Relaxed crystal structures

Ca2MnSbO6 (P21/m), relaxed in r2SCAN:
{"group": "P2_1/m", "cell": {"a": 5.529, "b": 7.589, "c": 5.613, "beta": 94.28}, "sites": [["Ca", "2e", 0.0209, 0.25, 0.5606], ["Ca", "2e", 0.5105, 0.25, 0.0382], ["Mn", "2a", 0, 0, 0], ["Sb", "2d", 0.5, 0, 0.5], ["O", "2e", 0.6018, 0.25, 0.4623], ["O", "2e", 0.9239, 0.25, 0.967], ["O", "4f", 0.1964, 0.0463, 0.2958], ["O", "4f", 0.3208, 0.0493, 0.7785]]}

Ca2MnSbO6 (P21/c), relaxed in r2SCAN:
{"group": "P2_1/n", "cell": {"a": 5.48, "b": 5.634, "c": 7.537, "beta": 90.7}, "sites": [["Ca", "4e", 0.9899, 0.0523, 0.2513], ["Mn", "2c", 0.5, 0, 0.5], ["Sb", "2b", 0.5, 0, 0], ["O", "4e", 0.0901, 0.472, 0.2427], ["O", "4e", 0.6957, 0.2912, 0.0452], ["O", "4e", 0.2093, 0.1956, 0.9527]]}

CaMnO4 (I41/amd), relaxed in r2SCAN:
{"group": "I4_1/amd", "origin": 2, "cell": {"a": 7.205, "c": 6.241}, "sites": [["Ca", "4a", 0, 0.75, 0.125], ["Mn", "4b", 0, 0.25, 0.375], ["O", "16h", 0, 0.4298, 0.2151]]}

CaMnO4 (I41/a), relaxed in r2SCAN:
{"group": "I4_1/a", "origin": 2, "cell": {"a": 5.002, "c": 11.704}, "sites": [["Ca", "4b", 0, 0.25, 0.625], ["Mn", "4a", 0, 0.25, 0.125], ["O", "16f", 0.1232, 0.0034, 0.2012]]}
